Relaxed crystal structures

Ti3AlC2 (P63/mmc), relaxed in LDA:
{"group": "P6_3/mmc", "cell": {"a": 3.028, "c": 18.336}, "sites": [["Ti", "2a", 0, 0, 0], ["Ti", "4f", "1/3", "2/3", 0.1271], ["Al", "2b", 0, 0, 0.25], ["C", "4f", "1/3", "2/3", 0.5693]]}

Zr3C2H (P-3m1), no spin, relaxed in r2SCAN:
{"group": "P-3m1", "cell": {"a": 3.346, "c": 8.033}, "sites": [["Zr", "1a", 0, 0, 0], ["Zr", "2d", "1/3", "2/3", 0.3203], ["C", "2d", "1/3", "2/3", 0.8254], ["H", "1b", 0, 0, 0.5]]}

Zr3C2H (P-3m1), relaxed in LDA:
{"group": "P-3m1", "cell": {"a": 3.295, "c": 7.897}, "sites": [["Zr", "1a", 0, 0, 0], ["Zr", "2d", "1/3", "2/3", 0.3217], ["C", "2d", "1/3", "2/3", 0.8257], ["H", "1b", 0, 0, 0.5]]}
